Relaxed point defects in LaLuSe3 (Cmcm)

Each is one defect in a periodic cell, named by the atoms that it adds and removes. Nearby atoms may have rearranged, and its site needn't be the most stable one. Unless it was free, the lattice is the bulk crystal's, which may come from another functional.

One interstitial H atom (HLa10Lu10Se30, charge +1), loosely relaxed in r2SCAN+rVV10:
51
Lattice="0 0 9.9609 -10.1386 -6.5289 0 10.1386 -6.5289 0" pbc="T T T"
Se -4.069 -8.363 0.603
Se 4.069 -8.361 0.603
Se -2.016 -1.854 0.588
Se 2.017 -1.85 0.585
Se 0 -8.276 0.779
H -0.053 -7.305 1.874
Se 0.001 -11.97 2.481
Se -6.048 -5.468 2.484
Se -2.038 -5.477 2.494
Se 2.04 -5.479 2.494
Se 6.046 -5.468 2.483
La -4.047 -3.284 2.488
La 0.005 -3.317 2.469
La 4.043 -3.283 2.489
La -2.076 -9.872 2.555
La 2.078 -9.868 2.559
Se -4.05 -8.398 4.395
Se 0 -8.4 4.4
Se 4.051 -8.396 4.398
Se -2.035 -1.87 4.353
Se 2.035 -1.867 4.357
Lu -0.001 -0.058 4.932
Lu -6.057 -6.548 4.975
Lu -2.034 -6.53 5.02
Lu 2.034 -6.529 5.02
Lu 6.06 -6.547 4.975
Se -2.047 -11.244 5.533
Se 2.049 -11.246 5.534
Se -4.051 -4.681 5.591
Se 0 -4.684 5.582
Se 4.053 -4.682 5.592
La 0 -9.897 7.285
La -2.019 -3.213 7.448
La 2.02 -3.214 7.45
La -4.045 -9.75 7.456
La 4.044 -9.747 7.457
Se -1.945 -7.663 7.501
Se 1.944 -7.663 7.501
Se -6.08 -7.597 7.47
Se 6.082 -7.598 7.469
Se 0.001 -1.043 7.456
Se -4.092 -4.646 9.339
Se 4.093 -4.649 9.339
Se -1.992 -11.152 9.362
Se 1.991 -11.151 9.364
Se -0.001 -4.698 9.353
Lu -2.153 -6.451 9.916
Lu 2.149 -6.451 9.918
Lu -0.002 -13.044 9.955
Lu -6.126 -6.523 9.953
Lu 6.128 -6.525 9.952

One interstitial H atom (HLa10Lu10Se30, charge -1), loosely relaxed in r2SCAN+rVV10:
51
Lattice="0 0 9.9609 -10.1386 -6.5289 0 10.1386 -6.5289 0" pbc="T T T"
Lu -6.092 -6.53 0.008
Lu -2.036 -6.542 0.035
Lu 2.034 -6.542 0.035
Lu 6.094 -6.53 0.008
Se -4.065 -8.361 0.637
Se -0.002 -8.383 0.638
Se 4.064 -8.36 0.636
Se -2.012 -1.816 0.554
Se 2.009 -1.809 0.554
Se -0.001 -12.054 2.427
La -0.001 -3.183 2.441
La -2.031 -9.884 2.506
La 2.032 -9.885 2.506
Se -6.035 -5.463 2.503
Se 6.034 -5.461 2.503
Se -2 -5.403 2.497
Se 1.998 -5.404 2.498
La -4.035 -3.266 2.473
La 4.034 -3.265 2.474
Se -4.06 -8.386 4.372
Se 0 -8.396 4.367
Se 4.057 -8.385 4.371
Se -2.03 -1.847 4.356
Se 2.029 -1.849 4.356
Lu 0.001 -13.007 5.033
Lu -6.094 -6.546 4.988
Lu -2.027 -6.548 4.967
Lu 2.025 -6.547 4.967
Lu 6.092 -6.546 4.989
Se -2.047 -11.208 5.593
Se 2.048 -11.204 5.593
Se -4.066 -4.697 5.582
Se -0.001 -4.713 5.58
Se 4.065 -4.696 5.581
Se -0.001 -1.344 7.388
La -4.06 -9.751 7.475
La 4.058 -9.749 7.476
Se -6.111 -7.627 7.476
Se -2.063 -7.57 7.484
Se 2.06 -7.57 7.483
Se 6.111 -7.628 7.477
La -2.051 -3.346 7.473
La 2.05 -3.345 7.472
La -0.002 -9.76 7.551
H 0.003 -11.885 7.904
Se -4.055 -4.686 9.379
Se -0.001 -4.709 9.376
Se 4.057 -4.689 9.38
Se -2.155 -11.115 9.452
Se 2.153 -11.119 9.452
Lu -0.004 -12.901 9.652
